Relaxed structures from a DFT study of the etch step (*O)3SiF + CH3F(g) → (*O)2SiF2 + *OCH3 (CH3F breaking the Si-O back bond) on α-cristobalite SiO2(101) with 4.9 single silanols per nm²

They can include metastable forms, forms that only their symmetry keeps from distorting, and reference structures, such as a clean host or a free molecule. Many lattices were held, and may come from another functional. Learned potentials proposed many of the starting structures, and made any amorphous part.

A slab (1 C, 2 F, 18 H, 63 O and 32 Si atoms), relaxed in r2SCAN+rVV10 with the first 40 atoms held:
116
Lattice="12.8567 0 0 -2.0524 12.6918 0 0 0 25" pbc="T T F"
H 7.08 2.814 6
H 3.353 5.987 6
H -0.375 9.16 6
H 8.755 12.333 6
H 1.73 0.184 6.474
H 10.859 3.357 6.474
H 7.132 6.53 6.474
H 3.405 9.703 6.474
O 5.86 1.102 7.332
O 2.133 4.275 7.332
O 11.262 7.448 7.332
O 7.535 10.621 7.332
Si 6.589 2.542 7.355
Si 2.862 5.715 7.355
Si -0.866 8.888 7.355
Si 8.264 12.061 7.355
Si 2.254 0.295 7.843
O 9.267 0.518 7.774
Si 11.383 3.467 7.843
O 5.539 3.691 7.774
Si 7.656 6.64 7.843
O 1.812 6.864 7.774
Si 3.929 9.813 7.843
O 10.941 10.037 7.774
O 0 2.816 7.898
O 9.129 5.989 7.898
O 5.402 9.162 7.898
O 1.675 12.335 7.898
Si 5.232 0.017 8.345
O 2.383 1.84 8.29
Si 1.505 3.19 8.345
O 11.512 5.013 8.29
Si 10.634 6.363 8.345
O 7.785 8.186 8.29
Si 6.907 9.536 8.345
O 4.058 11.358 8.29
O 7.806 2.577 8.414
O 4.078 5.75 8.414
O 0.351 8.923 8.414
O 9.481 12.096 8.414
Si 9.11 1.72 8.849
Si 10.778 11.238 8.847
O 10.408 2.679 8.865
Si 5.378 4.893 8.851
O 6.68 5.848 8.866
Si 1.648 8.065 8.852
O 2.953 9.019 8.867
O -0.771 12.19 8.867
O 5.245 0.632 9.842
O 1.547 3.849 9.813
O 10.646 7.001 9.827
O 6.931 10.162 9.833
O 8.95 1.128 10.345
O 5.188 4.311 10.347
O 1.433 7.491 10.346
O 10.554 10.659 10.334
O 0.153 2.126 11.202
Si 4.633 0.394 11.317
Si 0.894 3.565 11.254
O 9.219 5.358 11.289
Si 10.014 6.769 11.293
O 5.495 8.515 11.295
Si 6.314 9.912 11.298
O 1.829 11.653 11.335
O -0.156 4.738 11.604
O 3.614 1.59 11.68
O 9.011 7.979 11.653
O 5.298 11.124 11.655
Si -1.744 10.842 11.84
Si 9.483 1.362 11.858
Si 5.702 4.503 11.871
Si 1.954 7.639 11.871
O 3.434 7.014 12.017
O -0.284 10.163 11.964
O 10.948 0.735 12.099
O 7.168 3.858 12.075
O 9.587 2.928 12.214
O -1.574 12.402 12.226
Si 12.502 1.089 12.347
O 5.83 6.065 12.265
O 2.079 9.192 12.321
O 5.836 0.435 12.405
O 2.06 3.599 12.372
Si 8.701 4.272 12.375
O 11.204 6.766 12.387
Si 4.96 7.418 12.366
O 7.479 9.935 12.411
Si 1.225 10.568 12.372
Si 5.122 12.299 12.741
O 8.438 0.598 12.833
Si 3.374 2.756 12.787
O 4.668 3.729 12.844
Si -0.362 5.866 12.752
O 0.935 6.835 12.835
Si 8.82 9.109 12.808
O 10.091 10.105 12.846
O -0.127 1.775 13.808
O 1.34 11.268 13.832
O 8.803 4.854 13.885
O 5.179 7.969 13.881
H 4.85 8.843 14.112
H 0.774 1.727 14.163
O 3.007 2.146 14.24
H 9.683 5.067 14.222
O -0.705 5.154 14.173
F 4.956 11.626 14.163
H 6.647 2.309 14.295
H -0.387 4.253 14.304
O 8.685 8.474 14.286
H 7.887 7.97 14.476
H 1.119 10.761 14.616
H 3.713 1.687 14.724
C 6.364 2.226 15.345
F 5.326 1.277 15.447
H 5.99 3.181 15.715
H 7.197 1.867 15.948

A slab (1 C, 2 F, 18 H, 63 O and 32 Si atoms), relaxed in r2SCAN+rVV10 with the first 40 atoms held:
116
Lattice="12.8567 0 0 -2.0524 12.6918 0 0 0 25" pbc="T T F"
H 7.08 2.814 6
H 3.353 5.987 6
H -0.375 9.16 6
H 8.755 12.333 6
H 1.73 0.184 6.474
H 10.859 3.357 6.474
H 7.132 6.53 6.474
H 3.405 9.703 6.474
O 5.86 1.102 7.332
O 2.133 4.275 7.332
O 11.262 7.448 7.332
O 7.535 10.621 7.332
Si 6.589 2.542 7.355
Si 2.862 5.715 7.355
Si -0.866 8.888 7.355
Si 8.264 12.061 7.355
Si 2.254 0.295 7.843
O 9.267 0.518 7.774
Si 11.383 3.467 7.843
O 5.539 3.691 7.774
Si 7.656 6.64 7.843
O 1.812 6.864 7.774
Si 3.929 9.813 7.843
O 10.941 10.037 7.774
O 0 2.816 7.898
O 9.129 5.989 7.898
O 5.402 9.162 7.898
O 1.675 12.335 7.898
Si 5.232 0.017 8.345
O 2.383 1.84 8.29
Si 1.505 3.19 8.345
O 11.512 5.013 8.29
Si 10.634 6.363 8.345
O 7.785 8.186 8.29
Si 6.907 9.536 8.345
O 4.058 11.358 8.29
O 7.806 2.577 8.414
O 4.078 5.75 8.414
O 0.351 8.923 8.414
O 9.481 12.096 8.414
Si 10.772 11.239 8.848
Si 9.105 1.716 8.851
O 10.409 2.669 8.859
Si 5.376 4.892 8.852
O 6.677 5.849 8.864
Si 1.645 8.06 8.852
O 2.951 9.018 8.87
O -0.769 12.182 8.867
O 1.594 3.887 9.792
O 10.702 7.045 9.804
O 6.931 10.14 9.849
O 5.267 0.577 9.871
O 5.187 4.302 10.345
O 1.411 7.455 10.332
O 10.477 10.707 10.342
O 8.936 1.133 10.353
O 0.283 2.125 11.158
Si 0.962 3.588 11.235
O 9.073 5.56 11.184
Si 4.593 0.325 11.314
Si 10.026 6.859 11.25
Si 6.336 9.924 11.328
O 1.727 11.616 11.288
O 5.447 8.568 11.353
O 3.631 1.576 11.643
O -0.144 4.703 11.584
O 9.13 8.139 11.61
O 5.449 11.231 11.707
Si 9.552 1.558 11.786
Si 11.046 10.892 11.841
O 9.741 3.164 11.883
Si 5.723 4.505 11.863
Si 1.899 7.609 11.867
O -0.393 10.134 11.903
O 10.995 0.872 12.038
O 7.208 3.899 12.04
O 3.398 7.039 12.021
Si 8.735 4.383 12.241
O 5.799 6.075 12.239
O -1.562 12.441 12.228
Si 12.553 1.149 12.311
O 1.915 9.156 12.314
Si 1.103 10.543 12.333
O 2.132 3.646 12.352
O 11.179 6.708 12.372
Si 4.924 7.423 12.387
O 5.69 0.233 12.525
O 7.465 9.896 12.472
Si 3.413 2.743 12.749
Si -0.387 5.812 12.738
O 4.718 3.69 12.843
O 0.91 6.772 12.837
Si 8.848 9.151 12.841
O 10.039 10.239 12.915
O 8.541 1.078 12.957
Si 4.623 11.738 12.977
F 3.777 10.467 13.454
O -0.092 1.866 13.766
O 8.927 4.879 13.773
O 1.125 11.297 13.783
O 5.128 7.912 13.922
H 0.817 1.848 14.105
O -0.753 5.075 14.142
H 9.826 5.076 14.071
O 3.004 2.056 14.172
H -0.466 4.157 14.235
H 4.69 8.734 14.166
C 8.939 1.431 14.299
H 9.618 2.289 14.297
O 8.77 8.43 14.282
F 5.354 12.004 14.342
H 3.387 1.191 14.359
H 8.015 7.861 14.461
H 0.965 10.756 14.56
H 9.432 0.581 14.772
H 8.044 1.698 14.859

A slab (1 C, 2 F, 18 H, 63 O and 32 Si atoms), relaxed in r2SCAN+rVV10 with the first 40 atoms held:
116
Lattice="12.8567 0 0 -2.0524 12.6918 0 0 0 25" pbc="T T F"
H 7.08 2.814 6
H 3.353 5.987 6
H -0.375 9.16 6
H 8.755 12.333 6
H 1.73 0.184 6.474
H 10.859 3.357 6.474
H 7.132 6.53 6.474
H 3.405 9.703 6.474
O 5.86 1.102 7.332
O 2.133 4.275 7.332
O 11.262 7.448 7.332
O 7.535 10.621 7.332
Si 6.589 2.542 7.355
Si 2.862 5.715 7.355
Si -0.866 8.888 7.355
Si 8.264 12.061 7.355
Si 2.254 0.295 7.843
O 9.267 0.518 7.774
Si 11.383 3.467 7.843
O 5.539 3.691 7.774
Si 7.656 6.64 7.843
O 1.812 6.864 7.774
Si 3.929 9.813 7.843
O 10.941 10.037 7.774
O 0 2.816 7.898
O 9.129 5.989 7.898
O 5.402 9.162 7.898
O 1.675 12.335 7.898
Si 5.232 0.017 8.345
O 2.383 1.84 8.29
Si 1.505 3.19 8.345
O 11.512 5.013 8.29
Si 10.634 6.363 8.345
O 7.785 8.186 8.29
Si 6.907 9.536 8.345
O 4.058 11.358 8.29
O 7.806 2.577 8.414
O 4.078 5.75 8.414
O 0.351 8.923 8.414
O 9.481 12.096 8.414
Si 9.109 1.722 8.848
O 10.41 2.678 8.865
Si 5.378 4.89 8.854
O 6.679 5.848 8.866
Si 1.651 8.066 8.857
O 2.955 9.021 8.866
Si 10.776 11.238 8.851
O -0.772 12.187 8.867
O 5.265 0.637 9.834
O 1.537 3.834 9.822
O 10.668 7.012 9.819
O 6.898 10.167 9.833
O 5.186 4.287 10.341
O 10.526 10.67 10.341
O 8.937 1.156 10.351
O 1.464 7.513 10.367
O 0.117 2.138 11.228
O 9.173 5.358 11.2
Si 4.591 0.397 11.276
Si 0.874 3.572 11.264
Si 9.98 6.762 11.25
O 5.458 8.532 11.308
Si 6.258 9.939 11.295
O 1.748 11.677 11.264
O 3.573 1.61 11.587
O -0.162 4.765 11.598
O 8.969 7.974 11.581
O 5.259 11.161 11.651
Si 9.43 1.399 11.876
Si 5.661 4.506 11.876
Si 1.917 7.703 11.913
Si 11.044 10.846 11.864
O -0.344 10.197 11.999
O 10.889 0.771 12.139
O 7.14 3.907 12.125
O 9.549 2.967 12.242
O 5.766 6.076 12.218
O 3.388 7.095 12.168
O 2.009 9.26 12.346
O -1.665 12.404 12.269
O 5.747 0.427 12.413
Si 12.446 1.112 12.376
O 2.033 3.603 12.393
Si 8.679 4.322 12.353
O 11.133 6.752 12.385
Si 4.943 7.451 12.41
O 7.439 9.962 12.397
Si 1.165 10.64 12.367
Si 3.347 2.723 12.745
Si -0.404 5.888 12.744
Si 5.06 12.329 12.747
O 8.36 0.648 12.825
O 4.62 3.717 12.835
O 0.864 6.889 12.839
Si 8.743 9.076 12.751
O 10.022 10.064 12.845
O -0.169 1.809 13.83
O 8.899 5.031 13.807
O 1.295 11.417 13.787
O 5.157 8.032 13.908
O 2.999 1.974 14.15
H 0.741 1.771 14.162
H 9.8 4.977 14.159
O -0.755 5.16 14.158
H 6.069 8.184 14.195
O 8.396 8.327 14.153
F 4.9 11.678 14.175
H 3.331 1.072 14.256
H -0.407 4.27 14.296
H 8.696 7.415 14.256
H 1.289 10.875 14.596
H 3.379 9.642 14.884
H 2.569 8.056 15.107
C 2.801 9.018 15.563
F 1.575 9.675 15.833
H 3.32 8.887 16.511

A slab (1 C, 2 F, 18 H, 63 O and 32 Si atoms), relaxed in r2SCAN+rVV10 with the first 40 atoms held:
116
Lattice="12.8567 0 0 -2.0524 12.6918 0 0 0 25" pbc="T T F"
H 7.08 2.814 6
H 3.353 5.987 6
H -0.375 9.16 6
H 8.755 12.333 6
H 1.73 0.184 6.474
H 10.859 3.357 6.474
H 7.132 6.53 6.474
H 3.405 9.703 6.474
O 5.86 1.102 7.332
O 2.133 4.275 7.332
O 11.262 7.448 7.332
O 7.535 10.621 7.332
Si 6.589 2.542 7.355
Si 2.862 5.715 7.355
Si -0.866 8.888 7.355
Si 8.264 12.061 7.355
Si 2.254 0.295 7.843
O 9.267 0.518 7.774
Si 11.383 3.467 7.843
O 5.539 3.691 7.774
Si 7.656 6.64 7.843
O 1.812 6.864 7.774
Si 3.929 9.813 7.843
O 10.941 10.037 7.774
O 0 2.816 7.898
O 9.129 5.989 7.898
O 5.402 9.162 7.898
O 1.675 12.335 7.898
Si 5.232 0.017 8.345
O 2.383 1.84 8.29
Si 1.505 3.19 8.345
O 11.512 5.013 8.29
Si 10.634 6.363 8.345
O 7.785 8.186 8.29
Si 6.907 9.536 8.345
O 4.058 11.358 8.29
O 7.806 2.577 8.414
O 4.078 5.75 8.414
O 0.351 8.923 8.414
O 9.481 12.096 8.414
Si 9.11 1.722 8.847
O 10.409 2.679 8.866
Si 5.378 4.891 8.853
O 6.68 5.848 8.865
Si 1.649 8.064 8.855
O 2.953 9.02 8.866
Si 10.778 11.237 8.852
O -0.773 12.191 8.867
O 5.236 0.639 9.839
O 1.531 3.85 9.812
O 10.665 7.015 9.818
O 6.912 10.165 9.833
O 8.943 1.149 10.349
O 5.201 4.297 10.347
O 1.446 7.487 10.349
O 10.554 10.664 10.344
O 0.12 2.155 11.226
O 9.173 5.376 11.217
Si 4.584 0.407 11.297
Si 0.866 3.593 11.252
Si 9.983 6.78 11.255
O 5.463 8.536 11.306
Si 6.269 9.937 11.293
O 1.769 11.674 11.311
O -0.18 4.777 11.587
O 8.978 7.995 11.587
O 5.274 11.171 11.63
O 3.577 1.619 11.651
Si 9.449 1.401 11.868
Si 5.681 4.525 11.878
Si 1.931 7.676 11.886
Si 11.066 10.856 11.869
O -0.327 10.207 12.041
O 10.905 0.775 12.14
O 7.153 3.91 12.143
O 3.399 7.046 12.098
O 9.564 2.97 12.22
O 5.797 6.093 12.227
O -1.642 12.42 12.248
O 2.053 9.237 12.281
O 5.767 0.437 12.412
Si 12.464 1.12 12.373
O 2.037 3.646 12.365
Si 8.696 4.325 12.358
O 11.137 6.772 12.389
Si 4.932 7.45 12.398
O 7.439 9.969 12.405
Si 1.195 10.602 12.395
Si -0.401 5.9 12.738
Si 5.081 12.333 12.725
O 8.376 0.656 12.827
Si 3.339 2.777 12.766
O 4.642 3.739 12.842
O 0.877 6.884 12.829
Si 8.755 9.096 12.758
O 10.026 10.093 12.845
O -0.146 1.807 13.83
O 8.928 4.996 13.827
O 5.064 8.042 13.897
O 1.249 11.235 13.884
H 9.843 4.972 14.148
H 0.765 1.767 14.162
O 2.938 2.146 14.204
O -0.765 5.171 14.15
H 5.949 8.233 14.231
O 8.427 8.36 14.168
F 4.909 11.678 14.154
H -0.369 4.307 14.318
H 8.744 7.457 14.288
H 2.093 11.351 14.33
H 3.529 1.504 14.629
H 6.19 2.003 14.675
F 4.869 0.647 15.426
C 5.959 1.525 15.629
H 6.797 0.927 15.982
H 5.653 2.264 16.369

A slab (1 C, 2 F, 18 H, 63 O and 32 Si atoms), relaxed in r2SCAN+rVV10 with the first 40 atoms held:
116
Lattice="12.8567 0 0 -2.0524 12.6918 0 0 0 25" pbc="T T F"
H 7.08 2.814 6
H 3.353 5.987 6
H -0.375 9.16 6
H 8.755 12.333 6
H 1.73 0.184 6.474
H 10.859 3.357 6.474
H 7.132 6.53 6.474
H 3.405 9.703 6.474
O 5.86 1.102 7.332
O 2.133 4.275 7.332
O 11.262 7.448 7.332
O 7.535 10.621 7.332
Si 6.589 2.542 7.355
Si 2.862 5.715 7.355
Si -0.866 8.888 7.355
Si 8.264 12.061 7.355
Si 2.254 0.295 7.843
O 9.267 0.518 7.774
Si 11.383 3.467 7.843
O 5.539 3.691 7.774
Si 7.656 6.64 7.843
O 1.812 6.864 7.774
Si 3.929 9.813 7.843
O 10.941 10.037 7.774
O 0 2.816 7.898
O 9.129 5.989 7.898
O 5.402 9.162 7.898
O 1.675 12.335 7.898
Si 5.232 0.017 8.345
O 2.383 1.84 8.29
Si 1.505 3.19 8.345
O 11.512 5.013 8.29
Si 10.634 6.363 8.345
O 7.785 8.186 8.29
Si 6.907 9.536 8.345
O 4.058 11.358 8.29
O 7.806 2.577 8.414
O 4.078 5.75 8.414
O 0.351 8.923 8.414
O 9.481 12.096 8.414
Si 9.109 1.721 8.848
Si 10.78 11.238 8.85
O 10.408 2.678 8.866
Si 5.377 4.892 8.853
O 6.68 5.848 8.867
Si 1.648 8.065 8.852
O 2.954 9.019 8.866
O -0.772 12.192 8.866
O 5.248 0.641 9.839
O 1.541 3.855 9.809
O 10.641 7.004 9.826
O 6.931 10.155 9.835
O 8.943 1.132 10.345
O 5.184 4.304 10.347
O 1.432 7.498 10.348
O 10.572 10.661 10.341
O 0.13 2.153 11.206
Si 0.879 3.588 11.249
Si 4.614 0.389 11.3
O 9.197 5.375 11.285
Si 10 6.783 11.29
O 5.483 8.516 11.307
Si 6.306 9.909 11.297
O 1.829 11.641 11.309
O -0.161 4.768 11.596
O 9.002 8 11.644
O 5.292 11.132 11.632
O 3.592 1.578 11.675
Si 9.471 1.378 11.858
Si 5.691 4.494 11.874
Si 1.947 7.658 11.875
Si -1.748 10.863 11.856
O 3.42 7.018 12.03
O -0.288 10.197 12.019
O 10.931 0.748 12.11
O 7.159 3.859 12.086
O 9.577 2.944 12.209
O -1.588 12.429 12.219
O 5.811 6.057 12.262
O 2.091 9.213 12.307
O 5.803 0.418 12.413
Si 12.485 1.111 12.35
O 2.055 3.622 12.356
Si 8.69 4.287 12.377
O 11.185 6.78 12.388
Si 4.948 7.412 12.374
O 7.462 9.943 12.418
Si 1.23 10.584 12.392
Si 5.113 12.304 12.716
O 8.414 0.614 12.829
Si 3.35 2.753 12.772
O 4.659 3.705 12.842
Si -0.374 5.89 12.751
O 0.918 6.863 12.836
Si 8.81 9.122 12.807
O 10.069 10.131 12.845
O -0.143 1.798 13.81
O 8.805 4.875 13.882
O 5.181 7.948 13.892
O 1.266 11.222 13.881
F 4.924 11.62 14.139
H 0.761 1.755 14.157
O 2.942 2.142 14.217
H 9.686 5.098 14.21
O -0.716 5.167 14.166
H 4.802 8.792 14.154
H -0.399 4.264 14.292
O 8.68 8.477 14.28
H 2.091 11.537 14.265
H 7.891 7.956 14.464
H 6.179 2.032 14.647
H 3.539 1.519 14.658
F 4.902 0.637 15.405
C 5.999 1.515 15.591
H 6.855 0.908 15.879
H 5.725 2.219 16.375

A slab (1 C, 2 F, 18 H, 63 O and 32 Si atoms), relaxed in r2SCAN+rVV10 with the first 40 atoms held:
116
Lattice="12.8567 0 0 -2.0524 12.6918 0 0 0 25" pbc="T T F"
H 7.08 2.814 6
H 3.353 5.987 6
H -0.375 9.16 6
H 8.755 12.333 6
H 1.73 0.184 6.474
H 10.859 3.357 6.474
H 7.132 6.53 6.474
H 3.405 9.703 6.474
O 5.86 1.102 7.332
O 2.133 4.275 7.332
O 11.262 7.448 7.332
O 7.535 10.621 7.332
Si 6.589 2.542 7.355
Si 2.862 5.715 7.355
Si -0.866 8.888 7.355
Si 8.264 12.061 7.355
Si 2.254 0.295 7.843
O 9.267 0.518 7.774
Si 11.383 3.467 7.843
O 5.539 3.691 7.774
Si 7.656 6.64 7.843
O 1.812 6.864 7.774
Si 3.929 9.813 7.843
O 10.941 10.037 7.774
O 0 2.816 7.898
O 9.129 5.989 7.898
O 5.402 9.162 7.898
O 1.675 12.335 7.898
Si 5.232 0.017 8.345
O 2.383 1.84 8.29
Si 1.505 3.19 8.345
O 11.512 5.013 8.29
Si 10.634 6.363 8.345
O 7.785 8.186 8.29
Si 6.907 9.536 8.345
O 4.058 11.358 8.29
O 7.806 2.577 8.414
O 4.078 5.75 8.414
O 0.351 8.923 8.414
O 9.481 12.096 8.414
Si 9.109 1.721 8.848
Si 10.78 11.238 8.85
O 10.408 2.678 8.866
Si 5.377 4.892 8.853
O 6.68 5.848 8.867
Si 1.648 8.065 8.852
O 2.954 9.019 8.866
O -0.772 12.192 8.865
O 5.247 0.641 9.84
O 1.541 3.856 9.808
O 10.641 7.003 9.827
O 6.932 10.155 9.836
O 8.944 1.132 10.346
O 5.184 4.304 10.347
O 1.43 7.497 10.348
O 10.572 10.661 10.34
O 0.13 2.152 11.202
Si 0.879 3.587 11.247
Si 4.614 0.386 11.3
O 9.197 5.373 11.286
Si 10 6.781 11.291
O 5.485 8.512 11.304
Si 6.307 9.906 11.297
O 1.83 11.638 11.308
O -0.163 4.767 11.593
O 9.002 7.998 11.645
O 5.291 11.128 11.633
O 3.59 1.575 11.677
Si 9.471 1.376 11.859
Si 5.689 4.493 11.875
Si 1.946 7.656 11.874
Si -1.749 10.863 11.856
O 3.42 7.017 12.026
O -0.289 10.197 12.019
O 10.932 0.749 12.111
O 7.157 3.858 12.087
O 9.575 2.942 12.211
O -1.588 12.429 12.219
Si 12.487 1.112 12.349
O 5.809 6.055 12.266
O 2.089 9.21 12.308
O 5.804 0.415 12.413
O 2.054 3.622 12.354
Si 8.689 4.286 12.378
O 11.186 6.778 12.388
Si 4.947 7.412 12.373
O 7.461 9.94 12.42
Si 1.23 10.582 12.392
Si 5.114 12.301 12.716
O 8.415 0.61 12.828
Si 3.347 2.752 12.772
O 4.656 3.702 12.843
Si -0.374 5.886 12.75
O 0.919 6.858 12.835
Si 8.811 9.12 12.808
O 10.068 10.131 12.845
O -0.139 1.803 13.806
O 8.804 4.875 13.883
O 5.176 7.95 13.89
O 1.266 11.221 13.88
H 4.805 8.8 14.146
F 4.924 11.618 14.139
H 0.767 1.764 14.151
O 2.933 2.141 14.216
H 9.686 5.09 14.212
O -0.714 5.159 14.163
H -0.401 4.255 14.285
O 8.685 8.476 14.282
H 2.088 11.541 14.264
H 7.906 7.941 14.465
H 6.119 2.05 14.628
H 3.523 1.507 14.653
F 4.882 0.625 15.398
C 5.966 1.523 15.571
H 6.838 0.932 15.84
H 5.691 2.216 16.365

A slab (1 C, 2 F, 18 H, 63 O and 32 Si atoms), relaxed in r2SCAN+rVV10 with the first 40 atoms held:
116
Lattice="12.8567 0 0 -2.0524 12.6918 0 0 0 25" pbc="T T F"
H 7.08 2.814 6
H 3.353 5.987 6
H -0.375 9.16 6
H 8.755 12.333 6
H 1.73 0.184 6.474
H 10.859 3.357 6.474
H 7.132 6.53 6.474
H 3.405 9.703 6.474
O 5.86 1.102 7.332
O 2.133 4.275 7.332
O 11.262 7.448 7.332
O 7.535 10.621 7.332
Si 6.589 2.542 7.355
Si 2.862 5.715 7.355
Si -0.866 8.888 7.355
Si 8.264 12.061 7.355
Si 2.254 0.295 7.843
O 9.267 0.518 7.774
Si 11.383 3.467 7.843
O 5.539 3.691 7.774
Si 7.656 6.64 7.843
O 1.812 6.864 7.774
Si 3.929 9.813 7.843
O 10.941 10.037 7.774
O 0 2.816 7.898
O 9.129 5.989 7.898
O 5.402 9.162 7.898
O 1.675 12.335 7.898
Si 5.232 0.017 8.345
O 2.383 1.84 8.29
Si 1.505 3.19 8.345
O 11.512 5.013 8.29
Si 10.634 6.363 8.345
O 7.785 8.186 8.29
Si 6.907 9.536 8.345
O 4.058 11.358 8.29
O 7.806 2.577 8.414
O 4.078 5.75 8.414
O 0.351 8.923 8.414
O 9.481 12.096 8.414
Si 9.105 1.718 8.851
O 10.409 2.671 8.86
Si 5.377 4.891 8.851
O 6.677 5.85 8.862
Si 1.648 8.059 8.856
O 2.951 9.02 8.869
Si 10.77 11.238 8.853
O -0.77 12.181 8.868
O 1.577 3.881 9.796
O 10.723 7.057 9.794
O 6.909 10.156 9.842
O 5.254 0.59 9.865
O 5.202 4.281 10.339
O 1.453 7.438 10.337
O 8.934 1.155 10.361
O 10.459 10.721 10.352
O 9.055 5.568 11.127
O 0.243 2.141 11.186
Si 0.934 3.603 11.238
Si 10.005 6.87 11.213
Si 4.568 0.357 11.307
O 5.443 8.566 11.34
Si 6.294 9.942 11.315
O 1.694 11.653 11.29
O 9.089 8.145 11.54
O 3.603 1.611 11.624
O -0.166 4.734 11.57
O 5.373 11.222 11.692
Si 9.517 1.589 11.805
O 9.725 3.194 11.916
Si 5.71 4.519 11.861
Si 1.895 7.636 11.885
O -0.421 10.185 11.924
Si 11.003 10.901 11.864
O 10.949 0.902 12.095
O 7.202 3.94 12.094
O 3.387 7.084 12.137
Si 8.731 4.431 12.232
O 5.785 6.093 12.191
Si 12.512 1.173 12.347
O 1.891 9.192 12.268
Si 1.079 10.575 12.346
O -1.633 12.449 12.272
O 2.105 3.675 12.353
O 11.135 6.737 12.363
Si 4.933 7.451 12.414
O 7.439 9.946 12.448
O 5.674 0.293 12.512
Si 3.389 2.768 12.741
Si -0.419 5.846 12.718
O 4.695 3.714 12.838
O 0.87 6.808 12.831
Si 8.786 9.131 12.784
O 8.463 1.127 12.943
O 9.995 10.196 12.914
Si 4.571 11.763 12.965
F 3.631 10.579 13.458
O 9.006 5.03 13.726
O -0.113 1.903 13.792
O 1.053 11.242 13.836
O 5.125 7.986 13.928
H 9.934 5.015 14.016
H 0.797 1.874 14.13
O -0.82 5.099 14.113
O 8.494 8.299 14.147
O 2.982 2.075 14.162
H -0.478 4.203 14.24
H 8.814 7.39 14.211
H 6.029 8.096 14.248
H 3.327 1.19 14.33
C 8.757 1.524 14.296
H 9.357 2.438 14.319
F 5.355 11.986 14.308
H 1.74 10.915 14.424
H 9.298 0.726 14.808
H 7.814 1.713 14.806

A slab (1 C, 2 F, 18 H, 63 O and 32 Si atoms), relaxed in r2SCAN+rVV10 with the first 40 atoms held:
116
Lattice="12.8567 0 0 -2.0524 12.6918 0 0 0 25" pbc="T T F"
H 7.08 2.814 6
H 3.353 5.987 6
H -0.375 9.16 6
H 8.755 12.333 6
H 1.73 0.184 6.474
H 10.859 3.357 6.474
H 7.132 6.53 6.474
H 3.405 9.703 6.474
O 5.86 1.102 7.332
O 2.133 4.275 7.332
O 11.262 7.448 7.332
O 7.535 10.621 7.332
Si 6.589 2.542 7.355
Si 2.862 5.715 7.355
Si -0.866 8.888 7.355
Si 8.264 12.061 7.355
Si 2.254 0.295 7.843
O 9.267 0.518 7.774
Si 11.383 3.467 7.843
O 5.539 3.691 7.774
Si 7.656 6.64 7.843
O 1.812 6.864 7.774
Si 3.929 9.813 7.843
O 10.941 10.037 7.774
O 0 2.816 7.898
O 9.129 5.989 7.898
O 5.402 9.162 7.898
O 1.675 12.335 7.898
Si 5.232 0.017 8.345
O 2.383 1.84 8.29
Si 1.505 3.19 8.345
O 11.512 5.013 8.29
Si 10.634 6.363 8.345
O 7.785 8.186 8.29
Si 6.907 9.536 8.345
O 4.058 11.358 8.29
O 7.806 2.577 8.414
O 4.078 5.75 8.414
O 0.351 8.923 8.414
O 9.481 12.096 8.414
Si 10.773 11.24 8.849
Si 9.105 1.716 8.851
O 10.409 2.67 8.859
Si 5.376 4.892 8.852
O 6.677 5.85 8.864
Si 1.644 8.06 8.851
O 2.952 9.017 8.87
O -0.769 12.182 8.867
O 1.589 3.884 9.793
O 10.703 7.048 9.802
O 5.271 0.582 9.869
O 6.929 10.134 9.851
O 5.186 4.301 10.345
O 1.406 7.453 10.329
O 10.481 10.715 10.346
O 8.938 1.133 10.353
O 0.254 2.132 11.158
Si 0.95 3.589 11.233
O 9.071 5.558 11.171
Si 10.022 6.86 11.245
Si 4.595 0.32 11.31
Si 6.336 9.909 11.331
O 1.745 11.603 11.27
O 5.446 8.554 11.354
O 3.62 1.559 11.645
O -0.147 4.712 11.581
O 9.122 8.137 11.603
O 5.438 11.21 11.707
Si 9.536 1.561 11.792
Si 11.046 10.907 11.848
O 9.729 3.165 11.898
Si 5.714 4.498 11.866
Si 1.896 7.605 11.862
O -0.384 10.17 11.908
O 7.202 3.901 12.047
O 3.392 7.026 12.013
O 10.974 0.874 12.066
Si 8.728 4.394 12.239
O -1.575 12.457 12.241
Si 12.535 1.162 12.322
O 2.124 3.637 12.346
O 5.789 6.066 12.252
O 1.931 9.155 12.3
Si 1.118 10.542 12.333
O 11.172 6.711 12.369
Si 4.914 7.414 12.389
O 5.695 0.24 12.524
O 7.462 9.886 12.477
Si 3.402 2.73 12.747
Si -0.393 5.818 12.738
O 4.709 3.675 12.839
O 0.903 6.779 12.836
Si 8.851 9.148 12.84
O 8.495 1.08 12.94
O 10.035 10.242 12.909
Si 4.636 11.752 12.975
F 3.75 10.505 13.48
O -0.104 1.892 13.768
O 8.922 4.913 13.764
O 1.118 11.241 13.811
O 5.106 7.909 13.923
H 0.803 1.867 14.114
O -0.762 5.077 14.138
H 9.823 5.109 14.059
O 2.99 2.048 14.172
H -0.483 4.156 14.23
H 4.675 8.734 14.166
H 3.323 1.159 14.338
C 8.817 1.488 14.288
H 9.412 2.404 14.291
O 8.79 8.423 14.278
F 5.38 11.982 14.339
H 8.067 7.811 14.449
H 1.722 10.85 14.447
H 9.368 0.693 14.793
H 7.883 1.68 14.813
